Relaxed surfaces of DyPtGe2 (Immm)

Miller indices refer to the conventional cell with roughly a = 4.3 Å, b = 8.7 Å, c = 16.3 Å. A slab's termination, or an adsorbate's site, needn't be the most stable one. Unless it was free, the lattice is the bulk crystal's, which may come from another functional.

A (105) slab with H added as an adsorbate (12 Dy, 24 Ge, 1 H and 12 Pt atoms), relaxed in RPBE with the first 28 atoms held:
49
Lattice="8.8387 0 0 -4.4194 13.742 0 0 0 21.9061" pbc="T T F"
Pt 2.262 3.55 6.842
Pt 6.578 3.55 6.842
Ge 4.42 4.729 6.816
Ge -1.392 12.376 6.766
Ge 1.391 12.376 6.764
Ge 1.336 1.247 6.861
Ge 7.506 1.248 6.864
Ge 4.419 9.023 6.941
Dy 4.42 1.448 7.07
Ge 0.001 4.528 7.122
Ge 0 8.925 7.087
Dy 4.419 12.183 7.113
Dy 2.333 6.777 7.448
Dy 6.506 6.777 7.449
Pt -2.205 10.054 7.719
Pt 2.205 10.055 7.719
Pt 2.21 0.059 8.953
Pt 6.628 0.059 8.953
Ge 4.419 5.597 9.403
Dy 0 11.585 9.437
Ge 0 5.586 9.5
Dy 2.221 3.272 9.702
Dy 6.617 3.273 9.704
Ge -1.317 8.726 9.72
Ge 1.316 8.726 9.719
Ge -3.102 11.561 9.686
Ge 3.103 11.562 9.687
Dy 4.419 8.703 9.969
Ge 0 1.119 9.645
Ge 4.419 0.948 10.014
Pt 2.206 6.482 10.456
Pt 6.633 6.482 10.455
Pt -2.219 10.262 11.675
Pt 2.217 10.267 11.674
Dy -2.117 13.503 11.936
Dy 2.116 13.505 11.933
H 4.42 12.856 11.953
Ge 0 2.163 12.069
Dy 4.423 5.092 12.33
Dy -0.003 8.111 12.299
Ge -0.001 11.28 12.472
Ge 4.417 1.786 12.64
Pt 2.274 2.993 12.563
Pt 6.562 2.989 12.564
Ge -1.337 5.299 12.555
Ge 1.348 5.306 12.566
Ge 3.014 7.899 12.64
Ge 5.816 7.894 12.64
Ge 4.42 11.15 12.627

A (105) slab with H added as an adsorbate (12 Dy, 24 Ge, 1 H and 12 Pt atoms), relaxed in RPBE with the first 28 atoms held:
49
Lattice="8.8387 0 0 -4.4194 13.742 0 0 0 21.9061" pbc="T T F"
Pt 2.262 3.55 6.842
Pt 6.578 3.55 6.842
Ge 4.42 4.729 6.816
Ge -1.392 12.376 6.766
Ge 1.391 12.376 6.764
Ge 1.336 1.247 6.861
Ge 7.506 1.248 6.864
Ge 4.419 9.023 6.941
Dy 4.42 1.448 7.07
Ge 0.001 4.528 7.122
Ge 0 8.925 7.087
Dy 4.419 12.183 7.113
Dy 2.333 6.777 7.448
Dy 6.506 6.777 7.449
Pt -2.205 10.054 7.719
Pt 2.205 10.055 7.719
Pt 2.21 0.059 8.953
Pt 6.628 0.059 8.953
Ge 4.419 5.597 9.403
Dy 0 11.585 9.437
Ge 0 5.586 9.5
Dy 2.221 3.272 9.702
Dy 6.617 3.273 9.704
Ge -1.317 8.726 9.72
Ge 1.316 8.726 9.719
Ge -3.102 11.561 9.686
Ge 3.103 11.562 9.687
Dy 4.419 8.703 9.969
Ge 0.004 0.953 9.891
Ge 4.407 0.944 10.004
Pt 2.219 6.483 10.475
Pt 6.627 6.5 10.453
Pt 2.218 10.242 11.676
Pt -2.203 10.257 11.677
Dy 2.135 13.505 11.949
Dy -2.095 13.522 11.958
Ge 0.064 2.025 12.256
Ge 1.094 5.14 12.288
Dy 4.399 5.134 12.338
Dy -0.011 8.119 12.3
Ge 4.428 11.364 12.315
Pt 6.583 2.916 12.535
Ge -1.433 5.254 12.544
Ge 0.012 11.281 12.462
Ge 4.424 1.763 12.586
Ge 5.791 7.961 12.621
Ge 3.029 7.97 12.658
Pt 2.292 3.04 12.792
H 3.151 3.919 13.909

A (105) slab with H added as an adsorbate (12 Dy, 24 Ge, 1 H and 12 Pt atoms), relaxed in RPBE with the first 28 atoms held:
49
Lattice="8.8387 0 0 -4.4194 13.742 0 0 0 21.9061" pbc="T T F"
Pt 2.262 3.55 6.842
Pt 6.578 3.55 6.842
Ge 4.42 4.729 6.816
Ge -1.392 12.376 6.766
Ge 1.391 12.376 6.764
Ge 1.336 1.247 6.861
Ge 7.506 1.248 6.864
Ge 4.419 9.023 6.941
Dy 4.42 1.448 7.07
Ge 0.001 4.528 7.122
Ge 0 8.925 7.087
Dy 4.419 12.183 7.113
Dy 2.333 6.777 7.448
Dy 6.506 6.777 7.449
Pt -2.205 10.054 7.719
Pt 2.205 10.055 7.719
Pt 2.21 0.059 8.953
Pt 6.628 0.059 8.953
Ge 4.419 5.597 9.403
Dy 0 11.585 9.437
Ge 0 5.586 9.5
Dy 2.221 3.272 9.702
Dy 6.617 3.273 9.704
Ge -1.317 8.726 9.72
Ge 1.316 8.726 9.719
Ge -3.102 11.561 9.686
Ge 3.103 11.562 9.687
Dy 4.419 8.703 9.969
Ge 0.001 0.956 9.89
Ge 4.419 0.933 9.98
Pt 2.21 6.493 10.451
Pt 6.629 6.493 10.452
Pt -2.226 10.229 11.679
Pt 2.22 10.235 11.676
Dy -2.04 13.497 11.964
Dy 2.044 13.497 11.963
Ge 0.006 1.953 12.274
Dy 4.429 5.168 12.343
Dy -0.004 8.058 12.289
Ge 4.418 11.355 12.333
Ge -0.004 11.193 12.45
Ge 4.421 1.951 12.452
Ge -1.3 5.24 12.475
Ge 1.325 5.259 12.5
Pt 2.236 2.965 12.571
Pt 6.611 2.955 12.567
Ge 5.816 7.926 12.65
Ge 3.013 7.928 12.65
H 4.42 0.262 13.047

A (105) slab with H added as an adsorbate (12 Dy, 24 Ge, 1 H and 12 Pt atoms), relaxed in RPBE with the first 28 atoms held:
49
Lattice="8.8387 0 0 -4.4194 13.742 0 0 0 21.9061" pbc="T T F"
Pt 2.262 3.55 6.842
Pt 6.578 3.55 6.842
Ge 4.42 4.729 6.816
Ge -1.392 12.376 6.766
Ge 1.391 12.376 6.764
Ge 1.336 1.247 6.861
Ge 7.506 1.248 6.864
Ge 4.419 9.023 6.941
Dy 4.42 1.448 7.07
Ge 0.001 4.528 7.122
Ge 0 8.925 7.087
Dy 4.419 12.183 7.113
Dy 2.333 6.777 7.448
Dy 6.506 6.777 7.449
Pt -2.205 10.054 7.719
Pt 2.205 10.055 7.719
Pt 2.21 0.059 8.953
Pt 6.628 0.059 8.953
Ge 4.419 5.597 9.403
Dy 0 11.585 9.437
Ge 0 5.586 9.5
Dy 2.221 3.272 9.702
Dy 6.617 3.273 9.704
Ge -1.317 8.726 9.72
Ge 1.316 8.726 9.719
Ge -3.102 11.561 9.686
Ge 3.103 11.562 9.687
Dy 4.419 8.703 9.969
Ge 0.001 0.962 9.905
Ge 4.419 0.994 9.985
Pt 2.207 6.479 10.465
Pt 6.632 6.479 10.463
Pt -2.242 10.22 11.684
Pt 2.239 10.225 11.682
Dy -2.127 13.561 11.929
Dy 2.13 13.561 11.928
Ge 0.002 2.032 12.298
Dy 4.422 5.107 12.322
Dy 0 8.082 12.27
Ge 4.419 11.359 12.327
Ge -0.002 11.276 12.466
Ge 4.419 1.82 12.588
Pt 2.263 3.012 12.569
Pt 6.576 3.006 12.57
Ge -1.335 5.305 12.568
Ge 1.341 5.313 12.576
Ge 3.033 7.927 12.643
Ge 5.805 7.923 12.641
H -0.002 11.553 14.028

A (105) slab with CH3 added as an adsorbate (1 C, 12 Dy, 24 Ge, 3 H and 12 Pt atoms), relaxed in RPBE with the first 28 atoms held:
52
Lattice="8.8387 0 0 -4.4194 13.742 0 0 0 21.9061" pbc="T T F"
Pt 2.262 3.55 6.842
Pt 6.578 3.55 6.842
Ge 4.42 4.729 6.816
Ge -1.392 12.376 6.766
Ge 1.391 12.376 6.764
Ge 1.336 1.247 6.861
Ge 7.506 1.248 6.864
Ge 4.419 9.023 6.941
Dy 4.42 1.448 7.07
Ge 0.001 4.528 7.122
Ge 0 8.925 7.087
Dy 4.419 12.183 7.113
Dy 2.333 6.777 7.448
Dy 6.506 6.777 7.449
Pt -2.205 10.054 7.719
Pt 2.205 10.055 7.719
Pt 2.21 0.059 8.953
Pt 6.628 0.059 8.953
Ge 4.419 5.597 9.403
Dy 0 11.585 9.437
Ge 0 5.586 9.5
Dy 2.221 3.272 9.702
Dy 6.617 3.273 9.704
Ge -1.317 8.726 9.72
Ge 1.316 8.726 9.719
Ge -3.102 11.561 9.686
Ge 3.103 11.562 9.687
Dy 4.419 8.703 9.969
Ge 0.001 0.977 9.893
Ge 4.419 0.993 9.986
Pt 2.208 6.479 10.466
Pt 6.632 6.479 10.464
Pt -2.227 10.225 11.685
Pt 2.223 10.23 11.683
Dy -2.137 13.567 11.915
Dy 2.14 13.566 11.913
Ge 0.001 2.026 12.298
Dy 4.422 5.101 12.321
Dy 0 8.062 12.253
Ge 4.418 11.355 12.316
Ge -0.002 11.27 12.536
Ge 4.419 1.806 12.597
Pt 2.264 3.008 12.569
Pt 6.573 3.003 12.571
Ge -1.338 5.303 12.572
Ge 1.346 5.311 12.581
Ge 3.032 7.931 12.643
Ge 5.807 7.926 12.641
C 0.001 11.434 14.581
H -0.896 11.966 14.925
H 0.894 11.974 14.922
H 0.007 10.434 15.036

A (105) slab with CH3 added as an adsorbate (1 C, 12 Dy, 24 Ge, 3 H and 12 Pt atoms), relaxed in RPBE with the first 28 atoms held:
52
Lattice="8.8387 0 0 -4.4194 13.742 0 0 0 21.9061" pbc="T T F"
Pt 2.262 3.55 6.842
Pt 6.578 3.55 6.842
Ge 4.42 4.729 6.816
Ge -1.392 12.376 6.766
Ge 1.391 12.376 6.764
Ge 1.336 1.247 6.861
Ge 7.506 1.248 6.864
Ge 4.419 9.023 6.941
Dy 4.42 1.448 7.07
Ge 0.001 4.528 7.122
Ge 0 8.925 7.087
Dy 4.419 12.183 7.113
Dy 2.333 6.777 7.448
Dy 6.506 6.777 7.449
Pt -2.205 10.054 7.719
Pt 2.205 10.055 7.719
Pt 2.21 0.059 8.953
Pt 6.628 0.059 8.953
Ge 4.419 5.597 9.403
Dy 0 11.585 9.437
Ge 0 5.586 9.5
Dy 2.221 3.272 9.702
Dy 6.617 3.273 9.704
Ge -1.317 8.726 9.72
Ge 1.316 8.726 9.719
Ge -3.102 11.561 9.686
Ge 3.103 11.562 9.687
Dy 4.419 8.703 9.969
Ge 0.004 0.959 9.882
Ge 4.404 0.943 9.996
Pt 2.226 6.487 10.496
Pt 6.619 6.503 10.457
Pt -2.193 10.267 11.676
Pt 2.22 10.252 11.673
Dy 2.155 13.512 11.944
Dy -2.11 13.523 11.953
Ge 0.069 2.045 12.24
Ge 0.995 5.064 12.171
Dy -0.002 8.11 12.291
Ge 4.433 11.378 12.308
Dy 4.363 5.134 12.388
Ge 4.407 1.783 12.521
Pt 6.574 2.918 12.526
Ge 0.02 11.297 12.464
Ge -1.483 5.295 12.604
Ge 5.79 7.975 12.607
Ge 3.037 7.995 12.653
Pt 2.28 3.068 12.839
C 3.239 4.138 14.512
H 3.028 5.223 14.613
H 4.326 3.964 14.659
H 2.744 3.666 15.371

A (105) slab (12 Dy, 24 Ge and 12 Pt atoms), relaxed in RPBE with the first 28 atoms held:
48
Lattice="8.8387 0 0 -4.4194 13.742 0 0 0 21.9061" pbc="T T F"
Pt 2.262 3.55 6.842
Pt 6.578 3.55 6.842
Ge 4.42 4.729 6.816
Ge -1.392 12.376 6.766
Ge 1.391 12.376 6.764
Ge 1.336 1.247 6.861
Ge 7.506 1.248 6.864
Ge 4.419 9.023 6.941
Dy 4.42 1.448 7.07
Ge 0.001 4.528 7.122
Ge 0 8.925 7.087
Dy 4.419 12.183 7.113
Dy 2.333 6.777 7.448
Dy 6.506 6.777 7.449
Pt -2.205 10.054 7.719
Pt 2.205 10.055 7.719
Pt 2.21 0.059 8.953
Pt 6.628 0.059 8.953
Ge 4.419 5.597 9.403
Dy 0 11.585 9.437
Ge 0 5.586 9.5
Dy 2.221 3.272 9.702
Dy 6.617 3.273 9.704
Ge -1.317 8.726 9.72
Ge 1.316 8.726 9.719
Ge -3.102 11.561 9.686
Ge 3.103 11.562 9.687
Dy 4.419 8.703 9.969
Ge 0.001 0.957 9.914
Ge 4.419 0.951 10.006
Pt 2.208 6.483 10.457
Pt 6.631 6.484 10.455
Pt -2.22 10.229 11.686
Pt 2.216 10.236 11.685
Dy -2.094 13.512 11.959
Dy 2.097 13.512 11.955
Ge 0.001 2.012 12.293
Dy 4.422 5.102 12.328
Dy -0.001 8.1 12.296
Ge 4.419 11.364 12.323
Ge -1.332 5.296 12.55
Ge -0.003 11.26 12.455
Ge 4.419 1.808 12.599
Pt 2.262 2.996 12.571
Pt 6.576 2.993 12.572
Ge 1.344 5.305 12.562
Ge 3.021 7.918 12.644
Ge 5.811 7.912 12.643
